Relaxed surfaces of Pt7Ni3B (Amm2)

Miller indices refer to the conventional cell with roughly a = 2.8 Å, b = 2.8 Å, c = 38.6 Å. A slab's termination, or an adsorbate's site, needn't be the most stable one. Unless it was free, the lattice is the bulk crystal's, which may come from another functional.

A (001) slab (2 B, 6 Ni and 14 Pt atoms, net moment 0.2 μB), relaxed in r2SCAN with the first 17 atoms held:
22
Lattice="2.7575 0 0 0 2.7758 0 0 0 50.635" pbc="T T F"
Pt 0 0 10.499
Pt 1.379 1.388 12.56
Ni 0 0 14.267
Pt 1.379 1.388 15.974
Pt 0 0 18.032
Ni 1.379 1.388 19.712
Pt 0 0 21.526
B 1.379 0 23.171
Pt 0 1.388 24.218
Pt 1.379 0 26.416
Ni 0 1.388 28.103
Pt 1.379 0 29.805
Pt 0 1.388 31.866
Ni 1.379 0 33.574
Pt 0 1.388 35.281
Pt 1.379 0 37.338
Ni 0 1.388 39.019
Pt 0 0 7.107
Ni 1.379 1.388 8.771
Pt 1.379 0 40.804
B 0 0 42.525
Pt 1.379 1.388 43.489

A (001) slab with H2O added as an adsorbate (8 B, 2 H, 24 Ni, 1 O and 56 Pt atoms, net moment 0.7 μB), relaxed in r2SCAN with the first 76 atoms held:
91
Lattice="0 5.5517 0 -5.5151 -2.7758 0 0 0 50.635" pbc="T T F"
Pt -4.136 -1.388 5.896
Pt -4.136 1.388 5.896
Pt -1.379 1.388 5.896
Pt -1.379 4.164 5.896
B -2.758 0 6.86
B 0 0 6.86
B -2.758 2.776 6.86
B 0 2.776 6.86
Pt -4.136 0 8.581
Pt -1.379 0 8.581
Pt -4.136 2.776 8.581
Pt -1.379 2.776 8.581
Ni -2.758 -1.388 10.366
Ni -2.758 1.388 10.366
Ni 0 1.388 10.366
Ni 0 4.164 10.366
Pt -4.136 0 12.047
Pt -1.379 0 12.047
Pt -4.136 2.776 12.047
Pt -1.379 2.776 12.047
Pt -2.758 -1.388 14.104
Pt -2.758 1.388 14.104
Pt 0 1.388 14.104
Pt 0 4.164 14.104
Ni -4.136 0 15.811
Ni -1.379 0 15.811
Ni -4.136 2.776 15.811
Ni -1.379 2.776 15.811
Pt -2.758 -1.388 17.519
Pt -2.758 1.388 17.519
Pt 0 1.388 17.519
Pt 0 4.164 17.519
Pt -4.136 0 19.58
Pt -1.379 0 19.58
Pt -4.136 2.776 19.58
Pt -1.379 2.776 19.58
Ni -2.758 -1.388 21.282
Ni -2.758 1.388 21.282
Ni 0 1.388 21.282
Ni 0 4.164 21.282
Pt -4.136 0 22.968
Pt -1.379 0 22.968
Pt -4.136 2.776 22.968
Pt -1.379 2.776 22.968
Pt -2.758 -1.388 25.166
Pt -2.758 1.388 25.166
Pt 0 1.388 25.166
Pt 0 4.164 25.166
B -4.136 0 26.214
B -1.379 0 26.214
B -4.136 2.776 26.214
B -1.379 2.776 26.214
Pt -2.758 0 27.859
Pt 0 0 27.859
Pt -2.758 2.776 27.859
Pt 0 2.776 27.859
Ni -4.136 -1.388 29.673
Ni -4.136 1.388 29.673
Ni -1.379 1.388 29.673
Ni -1.379 4.164 29.673
Pt -2.758 0 31.353
Pt 0 0 31.353
Pt -2.758 2.776 31.353
Pt 0 2.776 31.353
Pt -4.136 -1.388 33.411
Pt -4.136 1.388 33.411
Pt -1.379 1.388 33.411
Pt -1.379 4.164 33.411
Ni -2.758 0 35.117
Ni 0 0 35.117
Ni -2.758 2.776 35.117
Ni 0 2.776 35.117
Pt -4.136 -1.388 36.825
Pt -4.136 1.388 36.825
Pt -1.379 1.388 36.825
Pt -1.379 4.164 36.825
Pt -5.488 -0.01 38.888
Pt -2.747 -0.011 38.895
Pt -5.513 2.765 38.879
Pt -2.739 2.764 38.863
Ni -4.108 -1.446 40.621
Ni -4.108 1.424 40.613
Ni -1.373 1.4 40.615
Ni -1.385 4.131 40.615
Pt -5.509 0.019 42.258
Pt -2.789 0.021 42.261
Pt -0.057 0.015 42.288
Pt -2.8 2.811 42.36
H -2.381 1.422 44.691
H -1.325 2.524 44.658
O -2.279 2.383 44.756

A (001) slab with H2O added as an adsorbate (8 B, 2 H, 24 Ni, 1 O and 56 Pt atoms, net moment 0.7 μB), relaxed in r2SCAN with the first 76 atoms held:
91
Lattice="0 5.5517 0 -5.5151 -2.7758 0 0 0 50.635" pbc="T T F"
Pt -4.136 -1.388 5.896
Pt -4.136 1.388 5.896
Pt -1.379 1.388 5.896
Pt -1.379 4.164 5.896
B -2.758 0 6.86
B 0 0 6.86
B -2.758 2.776 6.86
B 0 2.776 6.86
Pt -4.136 0 8.581
Pt -1.379 0 8.581
Pt -4.136 2.776 8.581
Pt -1.379 2.776 8.581
Ni -2.758 -1.388 10.366
Ni -2.758 1.388 10.366
Ni 0 1.388 10.366
Ni 0 4.164 10.366
Pt -4.136 0 12.047
Pt -1.379 0 12.047
Pt -4.136 2.776 12.047
Pt -1.379 2.776 12.047
Pt -2.758 -1.388 14.104
Pt -2.758 1.388 14.104
Pt 0 1.388 14.104
Pt 0 4.164 14.104
Ni -4.136 0 15.811
Ni -1.379 0 15.811
Ni -4.136 2.776 15.811
Ni -1.379 2.776 15.811
Pt -2.758 -1.388 17.519
Pt -2.758 1.388 17.519
Pt 0 1.388 17.519
Pt 0 4.164 17.519
Pt -4.136 0 19.58
Pt -1.379 0 19.58
Pt -4.136 2.776 19.58
Pt -1.379 2.776 19.58
Ni -2.758 -1.388 21.282
Ni -2.758 1.388 21.282
Ni 0 1.388 21.282
Ni 0 4.164 21.282
Pt -4.136 0 22.968
Pt -1.379 0 22.968
Pt -4.136 2.776 22.968
Pt -1.379 2.776 22.968
Pt -2.758 -1.388 25.166
Pt -2.758 1.388 25.166
Pt 0 1.388 25.166
Pt 0 4.164 25.166
B -4.136 0 26.214
B -1.379 0 26.214
B -4.136 2.776 26.214
B -1.379 2.776 26.214
Pt -2.758 0 27.859
Pt 0 0 27.859
Pt -2.758 2.776 27.859
Pt 0 2.776 27.859
Ni -4.136 -1.388 29.673
Ni -4.136 1.388 29.673
Ni -1.379 1.388 29.673
Ni -1.379 4.164 29.673
Pt -2.758 0 31.353
Pt 0 0 31.353
Pt -2.758 2.776 31.353
Pt 0 2.776 31.353
Pt -4.136 -1.388 33.411
Pt -4.136 1.388 33.411
Pt -1.379 1.388 33.411
Pt -1.379 4.164 33.411
Ni -2.758 0 35.117
Ni 0 0 35.117
Ni -2.758 2.776 35.117
Ni 0 2.776 35.117
Pt -4.136 -1.388 36.825
Pt -4.136 1.388 36.825
Pt -1.379 1.388 36.825
Pt -1.379 4.164 36.825
Pt -2.756 -0.021 38.877
Pt -5.513 2.757 38.883
Pt -2.759 2.757 38.883
Pt -0.002 2.755 38.877
Ni -4.136 -1.393 40.616
Ni -4.136 1.362 40.611
Ni -1.381 1.363 40.615
Ni -1.376 4.139 40.615
Pt -5.509 -2.755 42.28
Pt -2.745 0.029 42.295
Pt -2.764 2.797 42.28
Pt -0.013 2.805 42.295
H -4.893 -1.26 44.824
H -3.379 -1.26 44.824
O -4.136 -0.68 44.982

A (001) slab with NH3 added as an adsorbate (8 B, 3 H, 1 N, 24 Ni and 56 Pt atoms, net moment 0.5 μB), relaxed in r2SCAN with the first 76 atoms held:
92
Lattice="0 5.5517 0 -5.5151 -2.7758 0 0 0 50.635" pbc="T T F"
Pt -4.136 -1.388 5.896
Pt -4.136 1.388 5.896
Pt -1.379 1.388 5.896
Pt -1.379 4.164 5.896
B -2.758 0 6.86
B 0 0 6.86
B -2.758 2.776 6.86
B 0 2.776 6.86
Pt -4.136 0 8.581
Pt -1.379 0 8.581
Pt -4.136 2.776 8.581
Pt -1.379 2.776 8.581
Ni -2.758 -1.388 10.366
Ni -2.758 1.388 10.366
Ni 0 1.388 10.366
Ni 0 4.164 10.366
Pt -4.136 0 12.047
Pt -1.379 0 12.047
Pt -4.136 2.776 12.047
Pt -1.379 2.776 12.047
Pt -2.758 -1.388 14.104
Pt -2.758 1.388 14.104
Pt 0 1.388 14.104
Pt 0 4.164 14.104
Ni -4.136 0 15.811
Ni -1.379 0 15.811
Ni -4.136 2.776 15.811
Ni -1.379 2.776 15.811
Pt -2.758 -1.388 17.519
Pt -2.758 1.388 17.519
Pt 0 1.388 17.519
Pt 0 4.164 17.519
Pt -4.136 0 19.58
Pt -1.379 0 19.58
Pt -4.136 2.776 19.58
Pt -1.379 2.776 19.58
Ni -2.758 -1.388 21.282
Ni -2.758 1.388 21.282
Ni 0 1.388 21.282
Ni 0 4.164 21.282
Pt -4.136 0 22.968
Pt -1.379 0 22.968
Pt -4.136 2.776 22.968
Pt -1.379 2.776 22.968
Pt -2.758 -1.388 25.166
Pt -2.758 1.388 25.166
Pt 0 1.388 25.166
Pt 0 4.164 25.166
B -4.136 0 26.214
B -1.379 0 26.214
B -4.136 2.776 26.214
B -1.379 2.776 26.214
Pt -2.758 0 27.859
Pt 0 0 27.859
Pt -2.758 2.776 27.859
Pt 0 2.776 27.859
Ni -4.136 -1.388 29.673
Ni -4.136 1.388 29.673
Ni -1.379 1.388 29.673
Ni -1.379 4.164 29.673
Pt -2.758 0 31.353
Pt 0 0 31.353
Pt -2.758 2.776 31.353
Pt 0 2.776 31.353
Pt -4.136 -1.388 33.411
Pt -4.136 1.388 33.411
Pt -1.379 1.388 33.411
Pt -1.379 4.164 33.411
Ni -2.758 0 35.117
Ni 0 0 35.117
Ni -2.758 2.776 35.117
Ni 0 2.776 35.117
Pt -4.136 -1.388 36.825
Pt -4.136 1.388 36.825
Pt -1.379 1.388 36.825
Pt -1.379 4.164 36.825
Pt -5.501 0 38.857
Pt -2.748 0 38.921
Pt -0.002 0 38.863
Pt -2.756 2.776 38.887
Ni -4.13 -1.372 40.616
Ni -4.13 1.372 40.616
Ni -1.373 1.395 40.615
Ni -1.373 4.157 40.615
Pt -5.493 2.776 42.255
Pt -2.767 2.776 42.267
Pt -0.033 2.776 42.288
Pt -2.777 0 42.369
N -2.506 0 44.514
H -1.982 -0.832 44.761
H -1.982 0.832 44.761
H -3.412 0 44.965
